Relaxed structures from a DFT study of an O vacancy holding one H in amorphous Ga-Zn oxide (Ga:Zn = 2:1)

They can include metastable forms and reference structures, such as a clean host or a free molecule. Learned potentials proposed many of the starting structures, and made any amorphous part.

A periodic cell (Ga48HO95Zn24, charge +1), relaxed in r2SCAN:
168
Lattice="12.835 0 0 0 12.835 0 0 0 12.835" pbc="T T T"
Ga 4.889 2.279 0.026
O 1.281 12.797 0.006
Ga 9.08 8.052 0.093
Ga 10.993 3.257 0.338
O 1.463 9.975 0.251
O 9.073 0.338 0.442
O 3.799 8.282 0.399
O 6.64 2.531 0.529
Ga 8.243 11.466 0.547
O 11.681 12.186 0.553
O 2.998 5.517 0.652
O 9.178 9.888 0.746
Ga 1.933 1.46 0.779
O 10.83 7.359 0.837
O 5.649 5.942 0.918
Ga 3.308 9.977 0.858
O 0.698 7.072 1
Ga 0.351 11.219 1.118
O 3.672 1.691 1.245
Ga 7.699 1.278 1.424
Ga 4.102 6.867 1.524
O 8.536 6.934 1.522
O 6.764 12.435 1.452
Zn 10.761 0.425 1.941
Zn 1.602 5.58 1.942
O 12.064 9.828 1.883
O 11.082 2.562 2.058
Ga 6.888 6.566 2.116
Ga 10.284 10.027 2.247
Ga 0.109 8.252 2.267
O 1.036 1.665 2.445
Ga 10.171 6.926 2.586
O 5.562 7.805 2.596
O 3.711 10.579 2.566
O 0.075 4.762 2.69
O 1.112 11.647 2.784
O 9.827 11.72 2.797
O 8.2 2.245 2.851
Ga 12.688 2.996 2.942
O 5.016 3.848 2.879
Zn 5.206 11.934 2.875
Zn 3.825 2.303 3.093
O 3.152 6.329 3.111
Zn 9.652 3.432 3.254
O 1.604 8.673 3.261
O 9.631 8.651 3.305
Zn 6.772 3.473 3.435
O 11.892 7.306 3.437
O 7.295 5.422 3.516
O 10.26 5.292 3.553
Ga 0.564 0.299 3.7
O 4.887 0.806 3.651
Ga 2.204 10.36 3.661
O 11.575 0.549 3.867
Ga 4.059 4.928 3.978
Ga 5.653 8.959 3.995
O 2.737 3.588 4.142
O 6.15 10.72 4.066
Ga 12.158 5.703 4.307
Zn 2.081 7.306 4.548
Ga 10.126 12.071 4.621
O 12.604 3.053 4.8
O 7.095 8.043 4.892
Ga 8.759 8.913 4.903
O 8.686 10.765 5.004
O 1.026 5.65 5.144
Ga 6.77 6.18 5.106
O 6.688 2.698 5.247
O 9.666 3.164 5.242
O 4.269 8.952 5.177
O 1.266 0.595 5.341
Ga 5.492 1.236 5.315
Ga 1.381 3.805 5.338
O 4.973 5.834 5.329
O 2.123 10.604 5.428
Zn 11.209 1.911 5.618
Zn 9.665 5.075 5.57
O 9.481 0.644 5.726
Ga 7.012 11.237 5.659
Ga 8.263 2.068 5.933
O 11.302 11.455 5.921
O 6.819 0.181 6.091
O 11.338 5.813 6.052
Ga 3.905 10.492 6.224
O 4.172 12.339 6.152
Ga 2.82 0.718 6.336
O 4.095 2.079 6.265
O 7.96 5.537 6.341
Zn 4.363 7.438 6.407
O 9.607 8.377 6.394
O 2.445 7.353 6.45
O 12.592 8.58 6.601
Zn 0.106 12.443 6.685
Zn 11.051 9.716 6.767
Zn 1.471 9.287 6.897
O 5.803 10.542 7.029
O 1.849 3.891 7.1
H 8.23 10.444 7.113
Ga 1.909 5.774 7.313
Ga 11.978 7.013 7.296
O 11.666 1.045 7.447
Zn 10.099 12.629 7.435
O 8.146 2.844 7.728
Zn 5.53 12.433 7.738
Zn 8.996 7.303 7.816
O 3.034 10.089 7.829
O 1.904 0.518 7.934
Zn 4.758 2.949 7.861
Ga 7.504 4.626 7.927
O 5.48 7.418 7.936
O 0.47 11.084 8.07
O 5.712 4.539 8.337
O 0.465 6.273 8.367
Zn 5.816 9.214 8.497
O 10.473 10.785 8.527
Zn 1.803 2.527 8.599
O 10.797 7.594 8.602
Ga 8.566 10.778 8.59
O 8.449 12.631 8.586
O 5.974 1.3 8.661
Ga 2.264 11.598 8.681
O 2.982 5.942 8.837
O 8.239 5.989 8.931
Ga 4.8 6.046 8.963
Ga 7.91 1.511 9.072
Ga 11.661 1.506 9.253
O 4.111 12.233 9.281
O 3.546 2.537 9.372
Ga 12.073 11.043 9.426
O 7.648 9.474 9.459
O 0.167 2.696 9.651
O 9.956 1.722 9.789
Ga 4.546 1.116 9.891
Ga 1.383 6.488 10.012
Ga 11.266 7.992 10.296
O 12.123 12.715 10.263
O 5.127 9.418 10.412
O 1.974 10.985 10.432
O 12.258 9.62 10.608
Zn 8.136 6.656 10.7
O 2.153 8.058 10.668
O 4.941 6.436 10.767
Zn 3.917 10.952 10.755
O 7.587 1.856 10.85
O 1.545 4.865 10.906
O 12.557 6.92 11.022
Ga 6.854 9.495 11.145
O 9.748 7.682 11.227
Ga 1.213 9.521 11.242
Ga 0.289 3.482 11.332
Zn 3.998 8.036 11.301
Zn 9.441 1.267 11.545
O 7.362 4.993 11.546
O 4.893 0.904 11.661
O 4.582 3.832 11.91
O 7.214 11.146 11.892
Ga 12.496 0.294 12.017
Ga 7.692 3.288 11.954
Ga 5.658 5.383 12.044
O 7.349 7.993 12.044
O 11.938 2.048 12.096
Ga 2.823 4.375 12.12
O 1.696 2.918 12.51
O 12.002 4.61 12.488
Zn 5.695 12.239 12.545
O 4.21 11.099 12.626
O 9.293 2.993 12.746
Ga 12.183 6.463 12.763

A periodic cell (Ga48HO95Zn24, charge +1), relaxed in HSE06:
168
Lattice="12.835 0 0 0 12.835 0 0 0 12.835" pbc="T T T"
Ga 4.891 2.277 0.014
O 1.279 12.808 0.011
Ga 9.077 8.064 0.093
O 1.458 9.988 0.243
Ga 10.999 3.25 0.331
O 9.067 0.333 0.437
O 3.795 8.291 0.407
O 6.642 2.52 0.511
Ga 8.237 11.469 0.538
O 11.69 12.196 0.554
O 2.992 5.531 0.653
Ga 1.931 1.466 0.78
O 10.813 7.343 0.835
O 9.172 9.897 0.754
Ga 3.301 9.987 0.848
O 5.644 5.955 0.918
O 0.674 7.069 1.005
Ga 0.342 11.216 1.12
O 3.669 1.706 1.233
Ga 7.7 1.275 1.412
O 6.767 12.437 1.447
Ga 4.099 6.875 1.525
O 8.525 6.962 1.53
Zn 1.596 5.596 1.949
O 12.051 9.823 1.868
Zn 10.767 0.416 1.951
O 11.093 2.568 2.051
Ga 6.883 6.576 2.114
Ga 0.095 8.254 2.265
Ga 10.277 10.028 2.252
O 1.041 1.664 2.448
Ga 10.157 6.933 2.584
O 5.562 7.809 2.599
O 3.68 10.596 2.554
O 0.073 4.754 2.689
O 8.202 2.262 2.82
O 1.083 11.64 2.791
O 9.841 11.716 2.816
Ga 12.693 2.993 2.946
O 5.018 3.851 2.88
Zn 5.191 11.932 2.887
Zn 3.829 2.312 3.085
O 3.161 6.331 3.11
Zn 9.664 3.428 3.247
O 1.583 8.67 3.265
O 9.631 8.658 3.314
Zn 6.777 3.479 3.425
O 11.875 7.311 3.426
O 10.256 5.299 3.55
O 7.295 5.428 3.505
Ga 0.562 0.302 3.702
O 4.867 0.804 3.661
Ga 2.186 10.355 3.651
O 11.578 0.555 3.873
Ga 4.067 4.933 3.974
Ga 5.661 8.948 4.003
O 6.141 10.71 4.058
O 2.752 3.6 4.16
Ga 12.143 5.714 4.292
Zn 2.071 7.297 4.546
Ga 10.11 12.071 4.634
O 12.632 3.036 4.799
O 7.106 8.036 4.885
Ga 8.76 8.919 4.91
O 8.665 10.766 5.006
O 1.003 5.661 5.11
Ga 6.785 6.176 5.098
O 6.703 2.685 5.229
O 9.68 3.161 5.236
O 4.289 8.944 5.19
O 1.276 0.557 5.338
Ga 5.498 1.242 5.308
Ga 1.382 3.838 5.33
O 4.993 5.832 5.316
O 2.134 10.571 5.418
Zn 11.22 1.909 5.618
Zn 9.676 5.068 5.572
Ga 6.991 11.237 5.649
O 9.47 0.649 5.726
Ga 8.274 2.082 5.93
O 11.283 11.459 5.93
O 6.8 0.173 6.085
O 11.341 5.821 6.051
Ga 3.904 10.478 6.225
O 4.165 12.317 6.15
Ga 2.827 0.703 6.33
O 4.105 2.057 6.274
O 7.966 5.53 6.336
O 2.454 7.32 6.448
Zn 4.371 7.42 6.402
O 9.604 8.384 6.399
O 12.591 8.579 6.626
Zn 0.1 12.445 6.691
Zn 11.05 9.716 6.78
Zn 1.473 9.283 6.891
O 5.813 10.537 7.028
O 1.85 3.91 7.092
H 8.261 10.441 7.112
Ga 1.929 5.773 7.35
Ga 11.988 7.005 7.302
Zn 10.097 12.633 7.434
O 11.666 1.047 7.451
O 8.137 2.846 7.722
Zn 5.519 12.432 7.727
Zn 9.013 7.299 7.824
O 3.027 10.094 7.826
O 1.914 0.516 7.926
Zn 4.769 2.938 7.872
Ga 7.503 4.631 7.925
O 5.47 7.415 7.946
O 0.465 11.097 8.079
O 5.714 4.545 8.331
O 0.476 6.277 8.379
Zn 5.829 9.208 8.498
O 10.475 10.789 8.546
Zn 1.806 2.526 8.592
O 10.808 7.578 8.608
Ga 8.571 10.786 8.593
O 8.452 12.635 8.588
O 5.974 1.294 8.665
Ga 2.261 11.599 8.676
O 2.99 5.943 8.865
O 8.243 5.982 8.931
Ga 4.808 6.045 8.975
Ga 7.905 1.51 9.062
Ga 11.667 1.509 9.255
O 4.107 12.232 9.278
O 3.549 2.523 9.369
Ga 12.073 11.049 9.434
O 7.647 9.492 9.462
O 0.172 2.697 9.653
O 9.965 1.719 9.777
Ga 4.546 1.106 9.888
Ga 1.378 6.491 10.031
Ga 11.267 7.994 10.299
O 12.125 12.718 10.27
O 5.13 9.41 10.416
O 1.972 10.978 10.422
O 12.261 9.618 10.603
Zn 8.156 6.635 10.711
O 2.148 8.057 10.683
Zn 3.915 10.94 10.739
O 7.6 1.876 10.833
O 4.951 6.432 10.774
O 1.542 4.869 10.919
O 12.553 6.925 11.031
Ga 6.854 9.496 11.142
O 9.755 7.684 11.233
Ga 1.21 9.524 11.24
Ga 0.29 3.486 11.331
Zn 3.999 8.028 11.308
Zn 9.437 1.274 11.532
O 7.357 4.99 11.562
O 4.905 0.905 11.654
O 4.57 3.839 11.926
O 7.209 11.141 11.893
Ga 12.503 0.299 12.018
Ga 7.699 3.288 11.954
O 7.363 8.002 12.036
O 11.945 2.05 12.092
Ga 2.814 4.379 12.137
Ga 5.654 5.379 12.053
O 1.687 2.926 12.518
O 11.992 4.608 12.479
Zn 5.689 12.231 12.547
O 4.204 11.096 12.612
O 9.302 2.993 12.734
Ga 12.168 6.458 12.764
